Relaxed point defects in YAgTe2 (P-421m)

Each is one defect in a periodic cell, named by the atoms that it adds and removes. Nearby atoms may have rearranged, and its site needn't be the most stable one. Unless it was free, the lattice is the bulk crystal's, which may come from another functional.

One Te vacancy (Ag12Te23Y12, charge +2), loosely relaxed in r2SCAN+rVV10:
47
Lattice="7.1141 7.1141 0 -7.1141 7.1141 0 0 0 13.8977" pbc="T T T"
Y -0.069 3.493 0.67
Y 0.025 10.713 0.876
Te -2.064 5.629 1.338
Te 4.954 5.648 1.345
Te 2.08 8.524 1.327
Te -5.025 8.63 1.353
Te -1.39 9.235 3.212
Te 1.497 12.162 3.209
Te -1.227 2.313 3.301
Y 3.788 7.375 3.58
Y -3.503 7.166 3.67
Ag 3.559 10.661 4.537
Ag -0.018 14.199 4.552
Ag -0.335 7.518 5.119
Ag -3.145 10.326 5.053
Y 0.093 10.778 5.495
Te 4.928 5.7 5.836
Y -0.167 3.404 5.878
Te -2.16 5.628 5.941
Te -5.037 8.534 5.922
Te 2.156 8.528 5.862
Te -1.412 9.239 7.826
Te 1.41 4.968 7.896
Te 1.458 12.138 7.894
Te -1.51 2.011 8.083
Y 3.487 7.041 8.34
Y -3.543 7.143 8.35
Ag -0.026 7.114 9.249
Ag -3.538 10.631 9.231
Ag 3.481 10.715 9.341
Ag 0.051 14.131 9.367
Y -0.008 10.67 10.148
Y 0.007 3.575 10.187
Te 4.959 5.623 10.587
Te -2.112 5.684 10.592
Te 2.077 8.532 10.582
Te -4.984 8.576 10.601
Te -1.483 2.053 12.454
Te 1.434 4.997 12.508
Te 1.46 12.143 12.537
Te -1.414 9.247 12.555
Y -3.521 7.15 12.986
Y 3.521 7.082 12.965
Ag 3.559 10.661 13.847
Ag -7.104 7.122 13.871
Ag -0.033 7.077 13.857
Ag -3.57 10.653 13.851

One Te vacancy (Ag12Te23Y12, charge -2), loosely relaxed in r2SCAN+rVV10:
47
Lattice="7.1141 7.1141 0 -7.1141 7.1141 0 0 0 13.8977" pbc="T T T"
Ag 3.549 10.583 0.022
Ag -0.096 14.127 0.037
Ag -0.022 7.13 0.112
Ag -3.538 10.633 0.09
Y -0.084 10.609 1.064
Te -2.161 5.658 1.327
Te -5.024 8.525 1.318
Te 4.913 5.648 1.431
Te 2.118 8.519 1.411
Y 0.395 3.976 1.557
Te -1.356 2.166 3.343
Te 1.452 12.134 3.282
Te -1.405 9.185 3.458
Ag 2.741 3.549 3.559
Ag -0.066 6.326 3.583
Y 2.969 6.581 3.727
Y -3.572 7.136 3.748
Ag 0.008 0.012 4.702
Ag -3.511 3.556 4.681
Y 0.224 3.806 5.357
Y 0.052 10.742 5.596
Te 4.971 5.66 5.86
Te 2.12 8.572 5.884
Te -2.117 5.679 5.961
Te -4.995 8.589 5.977
Te -1.297 2.241 7.898
Te 1.499 5.059 8.003
Te -1.387 9.264 7.96
Te 1.464 12.128 8.012
Y 3.673 7.219 8.192
Y -3.519 7.156 8.268
Ag -3.454 3.536 9.247
Ag 0.01 0.093 9.256
Ag 0.015 7.14 9.297
Ag -3.497 10.705 9.278
Y 0.022 10.691 10.246
Y 0.025 3.593 10.303
Te -2.127 5.696 10.611
Te 5.041 5.749 10.592
Te -4.957 8.577 10.61
Te 2.19 8.587 10.589
Te -1.437 9.217 12.594
Te 1.508 5.075 12.677
Te 1.426 12.069 12.672
Te -1.272 2.229 12.822
Y -3.572 7.109 12.988
Y 3.668 7.224 12.992

One Te vacancy (Ag12Te23Y12, charge -1, atomic moments summing to 0.6 μB), relaxed in r2SCAN+rVV10:
47
Lattice="7.1141 7.1141 0 -7.1141 7.1141 0 0 0 13.8977" pbc="T T T"
Ag 3.492 3.554 0.132
Ag -0.04 7.071 0.094
Ag 0.001 14.179 0.16
Y 0.039 3.674 1.087
Y -0.037 10.615 1.121
Te -2.204 5.648 1.32
Te 2.139 8.505 1.322
Te 4.913 5.6 1.495
Te -4.983 8.615 1.499
Ag 2.36 4.388 3.099
Ag 0.196 6.175 3.276
Te 1.48 12.137 3.347
Te -1.408 2.157 3.373
Te -1.139 8.949 3.451
Y -3.46 7.097 3.841
Y 3.511 7.204 3.772
Ag 7.088 7.121 4.811
Ag 3.567 10.654 4.768
Y 0.2 3.789 5.406
Y 0.039 10.711 5.615
Te 4.913 5.603 5.886
Te -4.965 8.635 5.932
Te 2.124 8.555 6.03
Te -2.098 5.62 6.069
Te -1.316 2.17 7.876
Te 1.494 5.054 7.996
Te -1.394 9.236 7.997
Te 1.443 12.11 8.037
Y -3.565 7.152 8.294
Y 3.684 7.16 8.288
Ag -0.003 0.047 9.261
Ag -3.455 3.526 9.264
Ag 0.002 7.114 9.34
Ag -3.522 10.671 9.276
Y -0.005 3.598 10.205
Y 0.032 10.649 10.278
Te 5.037 5.679 10.617
Te -4.998 8.582 10.619
Te 2.198 8.553 10.626
Te -2.149 5.694 10.656
Te 1.452 5.012 12.616
Te -1.305 2.111 12.703
Te -1.447 9.246 12.672
Te 1.41 12.094 12.713
Y 3.644 7.093 12.998
Y -3.621 7.173 13.003
Ag 3.586 10.592 13.85

One Ag vacancy (Ag11Te24Y12, charge -1), relaxed in r2SCAN+rVV10:
47
Lattice="7.1141 7.1141 0 -7.1141 7.1141 0 0 0 13.8977" pbc="T T T"
Ag -0.003 7.109 0.005
Ag -3.548 10.664 0.076
Y 0.015 3.557 0.9
Y -0.009 10.702 0.902
Te -2.11 5.667 1.347
Te 5.002 5.664 1.289
Te -5.007 8.565 1.288
Te 2.101 8.573 1.346
Te -1.42 2.097 3.284
Te 1.422 4.998 3.322
Te -1.395 9.238 3.321
Te 1.456 12.132 3.286
Y 3.584 7.08 3.65
Y -3.564 7.176 3.651
Ag -0.01 7.102 4.644
Ag -3.545 10.661 4.616
Ag 3.573 10.651 4.603
Ag -0.009 14.208 4.621
Y -0.032 3.573 5.56
Y 0.034 10.688 5.561
Te -5.008 8.569 5.948
Te -2.155 5.682 5.952
Te 4.996 5.659 5.959
Te 2.138 8.546 5.951
Te -1.432 2.102 7.936
Te 1.437 4.979 7.945
Te -1.406 9.247 7.943
Te 1.456 12.135 7.94
Y 3.565 7.095 8.334
Y -3.554 7.166 8.331
Ag -0.005 7.098 9.267
Ag -3.541 10.659 9.272
Ag 3.563 10.655 9.26
Ag -0.001 14.222 9.291
Y -0.049 3.555 10.243
Y 0.05 10.7 10.241
Te -2.143 5.696 10.568
Te 5.002 5.668 10.609
Te 2.128 8.53 10.574
Te -5.008 8.569 10.611
Te 1.453 5.026 12.548
Te -1.425 2.103 12.602
Te -1.428 9.213 12.552
Te 1.449 12.126 12.604
Y -3.568 7.112 12.994
Y 3.584 7.14 12.998
Ag -3.548 3.548 13.799

One Y vacancy (Ag12Te24Y11, charge -3), relaxed in r2SCAN+rVV10:
47
Lattice="7.1141 7.1141 0 -7.1141 7.1141 0 0 0 13.8977" pbc="T T T"
Ag -0.044 0.057 0.005
Ag 0.051 7.021 0.01
Y -0.001 10.683 0.936
Te -2.041 5.574 1.296
Te 5 5.662 1.348
Te -5.08 8.655 1.302
Te 2.101 8.565 1.352
Te -1.431 2.107 3.236
Te 1.454 5.01 3.245
Te -1.402 9.239 3.345
Te 1.432 12.104 3.341
Y -3.543 7.121 3.458
Y 3.564 7.123 3.744
Ag 3.518 3.599 4.595
Ag 0.059 7.043 4.626
Ag 7.035 7.153 4.62
Ag 3.621 10.593 4.607
Y -0.003 3.56 5.447
Y 0.003 10.688 5.581
Te -2.148 5.689 5.902
Te -4.975 8.531 5.896
Te 4.996 5.655 6.023
Te 2.105 8.571 6.02
Te -1.405 2.123 7.925
Te 1.433 4.973 7.923
Te -1.412 9.225 7.953
Te 1.443 12.116 7.959
Y -3.55 7.129 8.302
Y 3.554 7.127 8.352
Ag -3.507 3.545 9.278
Ag 0.017 7.068 9.293
Ag 7.096 7.123 9.305
Ag -3.567 10.654 9.266
Y -0.005 10.689 10.243
Y -0.002 3.567 10.303
Te -2.149 5.703 10.599
Te 4.985 5.657 10.578
Te -4.971 8.533 10.597
Te 2.106 8.583 10.58
Te -1.464 2.066 12.492
Te 1.485 5.032 12.499
Te -1.418 9.216 12.589
Te 1.449 12.122 12.591
Y 3.558 7.124 12.982
Y -3.551 7.128 13.143
Ag 3.514 3.599 13.882
Ag 3.632 10.592 13.891

One interstitial Te atom (Ag12Te25Y12, charge -2), loosely relaxed in r2SCAN+rVV10:
49
Lattice="7.1141 7.1141 0 -7.1141 7.1141 0 0 0 13.8977" pbc="T T T"
Ag 0.212 7.302 0.109
Ag -3.454 10.67 0.097
Te 2.656 9.031 0.834
Y -0.07 3.521 0.933
Y -0.068 10.561 1.091
Te 5.102 5.871 1.235
Te -2.054 5.787 1.313
Te -5.123 8.466 1.314
Te 0.494 8.264 3.034
Te -2.367 9.897 3.057
Te -1.458 2.082 3.302
Te 1.512 12.134 3.261
Te 1.39 4.807 3.385
Y 3.327 7.243 3.511
Y -3.47 7.188 3.736
Ag -7.022 7.103 4.542
Ag 3.481 10.528 4.557
Ag -0.496 6.506 4.707
Ag 3.222 3.71 5.171
Y -0.127 10.374 5.218
Y -0.105 3.418 5.623
Te 5.076 5.729 5.833
Te -2.396 5.383 6.128
Te -5.063 8.445 6.063
Te 2.222 8.604 6.122
Te 1.445 5.077 7.825
Te -1.465 9.151 7.832
Te 1.332 12.031 7.854
Te -1.329 2.137 8.14
Y 3.722 7.092 8.211
Y -3.635 7.038 8.387
Ag -3.561 10.643 9.113
Ag -0.062 7.106 9.232
Ag 3.467 10.704 9.232
Ag 0.068 14.132 9.255
Y 0.193 3.76 10.221
Y 0.023 10.583 10.158
Te 5.006 5.562 10.511
Te 2.141 8.473 10.49
Te -2.123 5.677 10.613
Te -4.941 8.621 10.58
Te -1.263 2.149 12.337
Te 1.387 12.119 12.499
Te -1.414 9.198 12.577
Te 1.508 5.066 12.723
Y 3.732 7.143 12.814
Y -3.623 7.163 12.974
Ag -3.184 3.995 13.439
Ag 0.027 0.07 13.75

One interstitial Te atom (Ag12Te25Y12, charge -1, atomic moments summing to 0.6 μB), loosely relaxed in r2SCAN+rVV10:
49
Lattice="7.1141 7.1141 0 -7.1141 7.1141 0 0 0 13.8977" pbc="T T T"
Y 0.013 3.509 0.878
Te 2.369 8.814 0.966
Y -0.215 10.544 1.143
Te -2.037 5.673 1.186
Te 5.006 5.861 1.211
Te -5.004 8.483 1.243
Te -1.481 2.057 3.179
Te -0.165 8.225 3.22
Te 1.554 12.111 3.207
Te -2.448 10.174 3.348
Te 1.501 4.776 3.357
Y 3.223 7.275 3.539
Y -3.245 7.236 3.579
Ag -6.907 7.174 4.369
Ag 3.552 10.574 4.515
Y -0.113 10.577 5.307
Ag 0.405 6.489 5.405
Y -0.117 3.318 5.527
Ag 3.133 4.025 5.784
Te 5.15 5.952 5.782
Te -2.203 5.523 5.931
Te -4.973 8.453 5.914
Te 2.204 8.664 6.11
Te -1.476 9.208 7.811
Te 1.362 12.062 7.806
Te 1.402 5.037 7.912
Te -1.362 2.12 8.047
Y 3.706 7.055 8.218
Y -3.593 7.026 8.261
Ag -3.556 10.627 9.137
Ag 3.475 10.687 9.157
Ag 0.037 14.131 9.224
Ag -0.115 7.192 9.274
Y 0.026 10.625 10.144
Y 0.098 3.611 10.21
Te -2.131 5.633 10.53
Te 5.003 5.588 10.515
Te -4.958 8.538 10.51
Te 2.136 8.503 10.462
Te -1.305 2.081 12.403
Te -1.457 9.194 12.544
Te 1.497 5.012 12.576
Te 1.375 12.025 12.569
Y 3.643 7.145 12.803
Y -3.608 7.06 12.882
Ag -3.307 3.735 13.563
Ag -7.048 7.106 13.801
Ag 0.189 7.233 13.805
Ag -3.482 10.705 13.875

One interstitial Ag atom (Ag13Te24Y12, charge +1), relaxed in r2SCAN+rVV10:
49
Lattice="7.1141 7.1141 0 -7.1141 7.1141 0 0 0 13.8977" pbc="T T T"
Ag 0.015 0.04 0.053
Ag -3.441 10.641 0.099
Y 0.014 3.66 0.923
Y 0.082 10.729 0.953
Te -2.35 5.565 1.241
Te 2.194 8.581 1.304
Te 5.039 5.694 1.366
Te -5.017 8.642 1.405
Ag -0.211 7.254 1.909
Te -1.387 2.179 3.293
Te 1.438 5.095 3.318
Te 1.486 12.16 3.32
Te -1.448 9.36 3.36
Y -3.513 7.167 3.707
Y 3.629 7.192 3.72
Ag -0.012 0.031 4.621
Ag -3.502 3.592 4.627
Ag 3.494 3.652 4.762
Ag 0.016 7.194 4.773
Y -0.003 3.611 5.583
Y 0.09 10.761 5.614
Te -5 8.601 5.949
Te -2.113 5.72 5.978
Te 5.023 5.708 5.986
Te 2.173 8.612 5.98
Te -1.416 2.166 7.941
Te 1.457 5.082 7.919
Te -1.384 9.265 7.92
Te 1.506 12.157 7.975
Y -3.53 7.205 8.316
Y 3.59 7.173 8.368
Ag 3.584 3.592 9.205
Ag 7.077 7.112 9.238
Ag -0.013 7.137 9.298
Ag 3.569 10.631 9.284
Y 0.009 3.672 10.179
Y 0.022 10.695 10.192
Te -5.027 8.626 10.515
Te -2.169 5.728 10.621
Te 5.009 5.671 10.592
Te 2.126 8.565 10.646
Te 1.425 12.189 12.547
Te -1.361 2.147 12.552
Te 1.599 4.955 12.554
Te -1.37 9.257 12.612
Y -3.706 7.318 12.928
Y 3.668 7.129 12.965
Ag -0.599 6.543 13.07
Ag 3.464 10.535 13.644

One interstitial Y atom (Ag12Te24Y13, charge +3), relaxed in r2SCAN+rVV10:
49
Lattice="7.1141 7.1141 0 -7.1141 7.1141 0 0 0 13.8977" pbc="T T T"
Ag -3.468 10.64 0.395
Y -0.196 3.309 1.044
Y 0.189 11.016 1.026
Y 0.028 7.145 1.201
Te -2.391 5.464 1.357
Te 5.005 5.768 1.398
Te -5.029 8.526 1.373
Te 2.401 8.866 1.374
Te 1.321 5.104 3.247
Te -1.308 9.203 3.233
Te -1.445 2.111 3.502
Te 1.482 12.169 3.487
Y -3.531 7.156 3.771
Y 3.532 7.17 3.794
Ag -7.104 7.118 4.74
Ag -0.002 7.146 4.725
Ag -3.522 10.699 4.661
Ag -3.539 3.572 4.813
Y -0.049 3.633 5.673
Y 0.041 10.698 5.654
Te -4.99 8.675 5.929
Te 4.981 5.645 5.955
Te -2.138 5.745 6.056
Te 2.12 8.568 6.076
Te 1.518 5.047 7.916
Te -1.493 9.277 7.926
Te 1.385 12.166 8.044
Te -1.337 2.151 8.074
Y -3.668 7.248 8.336
Y 3.684 7.1 8.362
Ag -0.08 7.097 8.994
Ag 3.508 10.607 9.061
Ag 3.563 3.587 9.305
Ag 7.102 7.123 9.413
Y -0.081 10.596 10.234
Y 0.117 3.773 10.259
Te -2.213 5.693 10.541
Te 2.127 8.54 10.565
Te 4.951 5.606 10.708
Te -4.966 8.695 10.696
Ag -0.039 7.056 11.764
Te -1.386 2.131 12.443
Te 1.396 12.206 12.448
Y -3.59 7.16 12.939
Te 1.383 5.072 12.997
Y 3.613 7.178 12.955
Te -1.306 9.192 12.957
Ag -3.558 3.599 13.482
Ag -0.033 0.038 13.866

One interstitial Y atom (Ag12Te24Y13, charge +2, atomic moments summing to 0.6 μB), relaxed in r2SCAN+rVV10:
49
Lattice="7.1141 7.1141 0 -7.1141 7.1141 0 0 0 13.8977" pbc="T T T"
Ag -3.465 10.634 0.408
Y 0.206 10.879 1.028
Y -0.205 3.444 1.052
Y 0.021 7.147 1.148
Te -2.445 5.485 1.369
Te 5.037 5.721 1.409
Te -5.051 8.569 1.395
Te 2.448 8.836 1.373
Te 1.33 5.11 3.272
Te -1.314 9.203 3.253
Te -1.427 2.105 3.484
Te 1.469 12.178 3.475
Y -3.54 7.172 3.749
Y 3.544 7.156 3.763
Ag -7.106 7.12 4.744
Ag -0.014 7.15 4.72
Ag -3.524 10.699 4.661
Ag -3.538 3.571 4.787
Y -0.049 3.634 5.647
Y 0.039 10.693 5.633
Te -4.991 8.682 5.946
Te 4.984 5.638 5.969
Te -2.145 5.741 6.049
Te 2.121 8.568 6.059
Te 1.492 5.04 7.93
Te -1.477 9.284 7.933
Te 1.391 12.157 8.032
Te -1.344 2.157 8.065
Y -3.662 7.245 8.337
Y 3.666 7.108 8.356
Ag -0.076 7.105 9.009
Ag 3.513 10.616 9.091
Ag 3.558 3.587 9.309
Ag -0.009 0.012 9.397
Y -0.064 10.611 10.247
Y 0.099 3.754 10.278
Te -2.217 5.692 10.549
Te 2.133 8.545 10.578
Te 4.963 5.618 10.688
Te -4.976 8.686 10.684
Ag -0.04 7.053 11.787
Te -1.381 2.126 12.471
Te 1.391 12.204 12.469
Te 1.424 5.047 12.935
Te -1.341 9.219 12.887
Y -3.595 7.182 12.981
Y 3.623 7.152 12.992
Ag -3.558 3.598 13.482
Ag -0.023 0.036 13.889

Te in place of one Ag atom (Ag11Te25Y12, charge +3), relaxed in r2SCAN+rVV10:
48
Lattice="7.1141 7.1141 0 -7.1141 7.1141 0 0 0 13.8977" pbc="T T T"
Ag -0.014 7.121 0.008
Ag -3.526 3.524 0.313
Y 0.021 3.728 1
Y -0.014 10.519 1.009
Te 4.923 5.583 1.252
Te -4.924 8.648 1.272
Te -2.125 5.756 1.395
Te 2.114 8.463 1.393
Te -1.405 2.116 3.243
Te 1.512 5.028 3.322
Te -1.514 9.194 3.308
Te 1.392 12.135 3.257
Y -3.609 7.09 3.812
Y 3.626 7.133 3.794
Ag 3.554 10.672 4.61
Ag 0.013 0.023 4.66
Ag -0.012 7.11 4.694
Ag -3.549 10.673 4.673
Y 0.008 3.567 5.548
Y -0.014 10.661 5.546
Te -2.119 5.644 5.981
Te 5.028 5.667 6.01
Te -5.007 8.586 6.016
Te 2.111 8.573 5.966
Te -1.434 2.089 7.887
Te 1.449 5.011 7.948
Te -1.448 9.216 7.933
Te 1.443 12.137 7.88
Y 3.56 7.128 8.348
Y -3.551 7.105 8.356
Ag -3.549 3.565 9.159
Ag 0.017 7.126 9.261
Ag -3.555 10.662 9.263
Ag -0.007 14.216 9.257
Y 0.013 3.496 10.104
Y -0.022 10.737 10.103
Te -2.088 5.6 10.586
Te 5.007 5.709 10.648
Te 2.101 8.651 10.584
Te -5.02 8.512 10.659
Te 1.375 5.014 12.508
Te -1.379 9.249 12.519
Te -1.541 2.238 12.636
Te 1.593 11.958 12.644
Y -3.396 7.092 12.887
Y 3.417 7.15 12.887
Ag 3.534 3.554 13.633
Te -7.073 7.085 13.792

Te in place of one Ag atom (Ag11Te25Y12, charge +1), relaxed in r2SCAN+rVV10:
48
Lattice="7.1141 7.1141 0 -7.1141 7.1141 0 0 0 13.8977" pbc="T T T"
Ag -0.019 7.138 0.029
Ag -3.596 3.619 0.117
Te -0.09 13.657 0.282
Y 0.017 3.7 0.84
Y 0.117 10.651 1.098
Te -4.988 8.587 1.239
Te 2.183 8.506 1.324
Te 4.633 5.276 1.398
Te -2.123 5.733 1.385
Te -1.381 2.07 3.197
Te 1.454 5.015 3.299
Te -1.4 9.194 3.343
Te 1.52 12.099 3.408
Y -3.558 7.179 3.733
Y 3.558 7.157 3.768
Ag 7.096 7.103 4.63
Ag -3.527 10.68 4.645
Ag -3.435 3.477 4.656
Ag 0.001 7.076 4.686
Y -0.043 3.581 5.539
Y -0.008 10.692 5.591
Te -2.145 5.682 5.976
Te 4.994 5.687 5.985
Te -5.03 8.601 5.957
Te 2.115 8.567 5.991
Te -1.438 2.135 7.934
Te 1.45 5.024 7.922
Te -1.467 9.222 7.89
Te 1.442 12.126 7.922
Y -3.62 7.171 8.326
Y 3.562 7.146 8.366
Ag 0.073 7.18 9.231
Ag 0.006 0.019 9.264
Ag 3.539 3.556 9.252
Ag 3.545 10.676 9.276
Y -0.024 10.619 10.09
Y -0.017 3.606 10.182
Te -2.116 5.753 10.5
Te 5.042 5.662 10.581
Te -5.037 8.579 10.642
Te 2.134 8.59 10.658
Te -1.572 2.406 12.535
Te 1.441 5.153 12.466
Te 1.562 12.038 12.469
Te -1.341 9.307 12.604
Y -3.391 7.162 12.902
Y 3.764 7.134 12.976
Ag 3.375 3.402 13.563

Te in place of one Y atom (Ag12Te25Y11, charge +1), relaxed in r2SCAN+rVV10:
48
Lattice="7.1141 7.1141 0 -7.1141 7.1141 0 0 0 13.8977" pbc="T T T"
Y 0.008 10.682 0.884
Te 0.024 3.562 1.021
Te -2.149 5.697 1.269
Te -4.982 8.5 1.276
Te 4.984 5.648 1.35
Te 2.097 8.552 1.355
Te -1.447 2.142 3.312
Te -1.444 9.226 3.273
Te 1.442 12.136 3.273
Te 1.385 4.983 3.372
Y 3.557 7.1 3.683
Y -3.544 7.117 3.754
Ag 7.106 7.116 4.622
Ag -3.534 10.664 4.613
Ag 3.518 10.69 4.622
Ag -0.034 7.147 4.654
Y -0.007 10.683 5.525
Y -0.049 3.506 5.633
Te 4.987 5.686 5.949
Te 2.125 8.559 5.94
Te -2.124 5.651 5.979
Te -5.001 8.563 5.959
Te 1.445 5.012 7.91
Te -1.428 9.237 7.909
Te 1.443 12.127 7.9
Te -1.433 2.098 8.006
Y -3.551 7.127 8.316
Y 3.55 7.116 8.359
Ag 3.572 3.581 9.238
Ag 0.013 7.124 9.251
Ag 3.531 10.665 9.258
Ag 0.001 14.189 9.293
Y 0.005 10.696 10.144
Y 0.037 3.603 10.199
Te -2.104 5.661 10.555
Te 4.976 5.682 10.638
Te -4.994 8.583 10.559
Te 2.121 8.556 10.629
Te -1.393 9.222 12.497
Te 1.449 12.114 12.507
Te -1.379 2.146 12.647
Te 1.454 4.944 12.675
Y -3.531 7.127 12.838
Y 3.569 7.139 13.012
Ag 3.469 10.633 13.845
Ag 0.004 7.184 13.873
Ag -3.417 10.61 13.871
Ag -0.031 14.107 13.861

Te in place of one Y atom (Ag12Te25Y11, charge -1), loosely relaxed in r2SCAN+rVV10:
48
Lattice="7.1141 7.1141 0 -7.1141 7.1141 0 0 0 13.8977" pbc="T T T"
Ag 7.101 7.111 0.08
Ag 3.521 10.693 0.06
Te -0.917 2.677 0.897
Y -0.072 10.615 0.925
Te -2.057 5.677 1.291
Te -5.007 8.61 1.283
Te 5.002 5.683 1.363
Te 2.116 8.56 1.358
Te 1.408 4.97 3.199
Te -1.462 9.215 3.323
Te 1.433 12.075 3.258
Y -3.597 7.093 3.635
Te -1.446 2.052 3.736
Y 3.48 7.035 3.765
Ag 3.508 3.628 4.588
Ag 0.07 7.047 4.609
Ag 3.472 10.724 4.704
Ag 0.087 14.075 4.739
Y 0.138 3.715 5.611
Y 0.006 10.68 5.557
Te -2.119 5.722 5.937
Te -4.952 8.575 5.946
Te 5.001 5.647 6.021
Te 2.096 8.567 6.013
Te -1.356 2.197 7.906
Te 1.551 5.1 7.93
Te -1.406 9.24 7.921
Te 1.463 12.142 7.926
Y -3.529 7.148 8.323
Y 3.66 7.225 8.367
Ag -0.021 0.027 9.268
Ag -3.515 3.556 9.255
Ag 0.002 7.136 9.281
Ag -3.516 10.644 9.265
Y 0.132 3.701 10.181
Y 0.008 10.696 10.177
Te -2.111 5.708 10.578
Te 5.009 5.655 10.58
Te -4.972 8.569 10.577
Te 2.104 8.597 10.581
Te -1.523 2.039 12.068
Te 1.475 5.039 12.535
Te -1.446 9.221 12.552
Te 1.424 12.12 12.598
Y -3.564 7.106 12.988
Y 3.533 7.098 12.97
Ag 3.538 3.627 13.849
Ag 0.068 7.082 13.875

Te in place of one Y atom (Ag12Te25Y11, charge -3), loosely relaxed in r2SCAN+rVV10:
48
Lattice="7.1141 7.1141 0 -7.1141 7.1141 0 0 0 13.8977" pbc="T T T"
Ag -3.469 3.475 0.068
Ag 0.136 7.004 0.095
Ag -2.908 10.704 0.089
Te 1.619 3.044 0.16
Y 0.123 10.817 0.959
Te -2.126 5.715 1.141
Te 5.021 5.766 1.444
Te 2.1 8.597 1.406
Te -5.554 7.883 1.785
Te -1.523 9.268 3.248
Te -1.516 2.163 3.274
Te 1.363 5.092 3.279
Te 1.457 11.961 3.54
Y -3.39 6.903 3.6
Y 3.504 7.161 3.806
Ag 3.427 3.652 4.571
Ag -0.034 7.156 4.642
Ag 6.985 7.218 4.716
Ag 3.634 10.57 4.74
Y 0.014 3.533 5.447
Y -0.146 10.571 5.628
Te -4.947 8.534 5.881
Te 4.946 5.641 6.016
Te -2.08 5.659 6.042
Te 2.029 8.548 6.086
Te -1.503 2.123 7.877
Te 1.394 4.98 7.898
Te 1.352 12.152 7.89
Te -1.457 9.205 8.051
Y -3.619 7.122 8.308
Y 3.52 7.085 8.367
Ag -3.567 3.668 9.238
Ag 6.987 7.115 9.248
Ag 3.513 3.609 9.251
Ag -0.001 7.008 9.391
Y -0.178 3.635 10.198
Y 0.016 10.739 10.24
Te -5.093 8.607 10.471
Te 2.146 8.662 10.528
Te 4.95 5.65 10.631
Te -2.301 5.773 10.646
Te 1.355 5.37 12.132
Te -1.545 2.092 12.431
Te 1.501 12.183 12.543
Te -1.223 9.124 12.579
Y 3.514 7.193 12.996
Y -3.853 7.568 13.182
Ag 6.839 7.021 13.654

Te in place of one Y atom (Ag12Te25Y11, charge -2, atomic moments summing to 0.6 μB), loosely relaxed in r2SCAN+rVV10:
48
Lattice="7.1141 7.1141 0 -7.1141 7.1141 0 0 0 13.8977" pbc="T T T"
Ag -3.449 3.465 0.06
Ag 0.074 7.073 0.082
Ag -3.041 10.592 0.078
Te 1.46 3.31 0.473
Y 0.099 10.786 0.932
Te -2.073 5.654 1.231
Te 4.986 5.722 1.371
Te 2.104 8.587 1.396
Te -5.544 7.878 1.637
Te -1.482 2.165 3.244
Te -1.53 9.272 3.233
Te 1.394 5.089 3.34
Te 1.459 11.981 3.482
Y -3.425 6.942 3.627
Y 3.558 7.169 3.78
Ag 3.47 3.622 4.593
Ag -0.079 7.166 4.661
Ag 6.985 7.194 4.674
Ag 3.632 10.562 4.709
Y -0.02 3.516 5.479
Y -0.129 10.599 5.603
Te -4.976 8.53 5.875
Te 4.959 5.644 6.012
Te -2.108 5.656 6.039
Te 2.024 8.545 6.039
Te -1.498 2.122 7.899
Te 1.401 4.974 7.897
Te 1.359 12.174 7.878
Te -1.459 9.219 8.021
Y -3.639 7.166 8.34
Y 3.518 7.089 8.353
Ag -3.58 3.672 9.223
Ag 3.506 3.592 9.272
Ag 7.043 7.151 9.294
Ag -0.008 7.023 9.365
Y -0.147 3.632 10.196
Y 0.017 10.752 10.196
Te 2.132 8.659 10.519
Te 4.958 5.66 10.615
Te -2.277 5.759 10.631
Te -5.066 8.63 10.606
Te 1.34 5.385 12.177
Te -1.478 2.118 12.463
Te 1.527 12.132 12.528
Te -1.273 9.15 12.552
Y 3.532 7.231 12.968
Y -3.672 7.352 13.183
Ag 6.83 6.96 13.59

Ag in place of one Te atom (Ag13Te23Y12, charge +1), relaxed in r2SCAN+rVV10:
48
Lattice="7.1141 7.1141 0 -7.1141 7.1141 0 0 0 13.8977" pbc="T T T"
Ag 3.552 10.641 0.001
Ag 0.002 14.219 0.025
Y -0.026 3.551 0.822
Y -0.022 10.667 0.936
Te -2.096 5.653 1.346
Te 4.938 5.651 1.366
Te 2.067 8.494 1.352
Te -5.012 8.608 1.36
Te -1.333 2.208 3.321
Ag 1.471 5.015 3.323
Te -1.425 9.221 3.312
Te 1.46 12.126 3.273
Y -3.548 7.134 3.695
Y 3.651 7.234 3.671
Ag 0.003 7.072 4.64
Ag 7.08 7.09 4.623
Ag -3.573 10.646 4.63
Ag 3.56 10.644 4.606
Y 0.018 10.707 5.546
Y 0.019 3.598 5.666
Te -2.114 5.674 5.935
Te 4.934 5.657 5.914
Te 2.096 8.519 5.921
Te -5.01 8.575 5.931
Te -1.444 2.102 7.918
Te -1.411 9.241 7.917
Te 1.464 12.134 7.903
Te 1.453 5.007 7.979
Y -3.529 7.146 8.34
Y 3.557 7.121 8.341
Ag -3.562 3.561 9.269
Ag -7.105 7.104 9.275
Ag -0.016 7.127 9.287
Ag -3.526 10.647 9.274
Y -0.025 3.548 10.187
Y 0.013 10.699 10.18
Te -2.131 5.668 10.603
Te 4.999 5.679 10.595
Te -5.005 8.555 10.6
Te 2.12 8.571 10.6
Te 1.442 4.994 12.527
Te -1.446 2.082 12.569
Te -1.43 9.23 12.557
Te 1.447 12.121 12.604
Y -3.549 7.137 12.984
Y 3.541 7.1 12.974
Ag 3.545 3.547 13.886
Ag -0.025 7.066 13.881
